Relaxed structures from a DFT study of the gas-phase oxidative addition Ir(acac) + H2O → IrH(acac)(OH); acac: acetylacetonate

They can include metastable forms and fragments. Learned potentials proposed many of the starting structures.

A free molecule (5 C, 9 H, 1 Ir and 3 O atoms, singlet), relaxed in ωB97X-D3(BJ):
18
pbc="F F F"
Ir 1.098 -1.363 1.479
C 0.45 -0.535 -2.72
H -0.155 0.175 -3.298
H 1.515 -0.392 -2.961
H 0.184 -1.564 -3.007
C 0.255 -0.37 -1.235
O 0.928 -1.186 -0.523
C -0.614 0.608 -0.735
H -1.133 1.258 -1.438
C -0.879 0.744 0.632
C -1.88 1.758 1.122
H -2.661 1.244 1.702
H -2.341 2.316 0.297
H -1.375 2.46 1.803
O -0.335 0.054 1.557
H 2.254 -0.361 1.583
O 1.917 -2.558 2.692
H 2.772 -2.287 3.051

A free molecule (5 C, 9 H, 1 Ir and 3 O atoms, triplet), relaxed in ωB97X-D3(BJ):
18
pbc="F F F"
Ir -2.018 1.238 -0.134
C 0.967 -1.379 -2.112
H 1.209 -0.721 -2.961
H 1.884 -1.866 -1.756
H 0.264 -2.142 -2.479
C 0.29 -0.563 -1.039
O -0.787 0.004 -1.375
C 0.881 -0.476 0.248
H 1.815 -1.015 0.407
C 0.37 0.241 1.325
C 1.098 0.254 2.643
H 1.337 1.295 2.909
H 2.019 -0.341 2.618
H 0.428 -0.136 3.425
O -0.718 0.939 1.333
H -2.864 2.135 0.856
O -3.21 1.49 -1.543
H -2.966 1.043 -2.366

The reactants' complex (5 C, 9 H, 1 Ir and 3 O atoms, singlet), relaxed in ωB97X-D3(BJ):
18
pbc="F F F"
Ir 0.85 1.059 -1.741
C -2.889 -0.675 -0.834
H -3.228 -1.246 0.041
H -3.534 0.21 -0.957
H -3.001 -1.293 -1.738
C -1.453 -0.231 -0.705
O -0.991 0.39 -1.715
C -0.732 -0.514 0.479
H -1.274 -1.058 1.253
C 0.592 -0.181 0.776
C 1.195 -0.58 2.1
H 1.541 0.319 2.634
H 0.479 -1.119 2.733
H 2.074 -1.221 1.926
O 1.41 0.463 0.014
O 2.865 1.809 -1.788
H 2.785 2.653 -1.318
H 3.312 1.216 -1.162
